Relaxed crystal structures

NbFe (R-3m), relaxed in r2SCAN:
{"group": "R-3m", "cell": {"a": 4.941, "c": 54.424}, "sites": [["Nb", "3a", 0, 0, 0], ["Nb", "6c", 0, 0, 0.0851], ["Nb", "6c", 0, 0, 0.1744], ["Nb", "6c", 0, 0, 0.2256], ["Nb", "6c", 0, 0, 0.2724], ["Nb", "6c", 0, 0, 0.3252], ["Nb", "6c", 0, 0, 0.4175], ["Fe", "3b", 0, 0, 0.5], ["Fe", "18h", 0.1644, 0.8356, 0.6272], ["Fe", "18h", 0.166, 0.834, 0.1298]]}
